Trigonal K6OPo2 from first principles

The starting structure is a guess, made by putting other elements into another crystal's structure, with its cell estimated from like compounds, by learned potentials and a fit to DFT's volumes.

How was it computed?
We optimised the atoms and lattice with plane-wave r2SCAN in our DFT code, keeping the symmetry. We then ran the hybrid HSE06 (VASP) on the result. For comparison we relaxed it with PBEsol (our DFT code).

Computing times, on virtual CPUs of a shared AMD EPYC server
Method | k-points | One run
r2SCAN (our DFT code) | 4×4×4 | 50 s on 1 CPU
PBEsol (our DFT code) | 4×4×4 | 33 s on 1 CPU
r2SCAN+D3(BJ)-ATM (our DFT code) | 4×4×4 | 30 s on 1 CPU
MS-B86bl (VASP) | 4×4×4 | not given
HSE06 (VASP) | 2×2×2 | not given
DD-r2SCANH (VASP) | 2×2×2 | not given
One run is the wall time to compute the 9-atom cell from scratch, at fixed geometry with those k-points, plus any analysis of its bands, orbitals and charges, which differs between methods. One run of DD-r2SCANH (VASP) leaves out the run for its permittivity.

Spin-orbit coupling splits the 6p bands of Po by 2 eV or more, so the gaps, masses and densities of states of a method without it are rough.

What does the calculation predict?
Property | r2SCAN | HSE06 | PBEsol
Band gap (eV) | 1.62 | 2.05 | 1.20
Formation energy (eV/atom) | −1.141 | n/a | −0.963
Volume per atom (Å³) | 34.43 | n/a | 33.50
Mean static permittivity | 8.7 | n/a | n/a
Bulk modulus (GPa) | n/a | n/a | 16
Harmonic-mean electron mass (m_e) | 0.249 | n/a | 0.202

In r2SCAN the gap is direct; the valence edge is mainly O p and Po p. The hybrid DD-r2SCANH in the program VASP disagrees on the band gap, giving 2.93 eV. MS-B86bl in the program VASP disagrees on the volume per atom, giving 37.34 Å³.

What is known of its stability?
At 0 K, r2SCAN finds no imaginary vibration at the zone centre.

Where are the atoms?
data_K6OPo2
_symmetry_space_group_name_H-M 'P-3m1'
_symmetry_Int_Tables_number 164
_cell_length_a 7.67
_cell_length_b 7.67
_cell_length_c 6.083
_cell_angle_alpha 90
_cell_angle_beta 90
_cell_angle_gamma 120
loop_
_atom_site_label
_atom_site_fract_x
_atom_site_fract_y
_atom_site_fract_z
O1 0 0 0
K1 0.3362 0.1681 0.2193
Po1 0.3333 0.6667 0.2713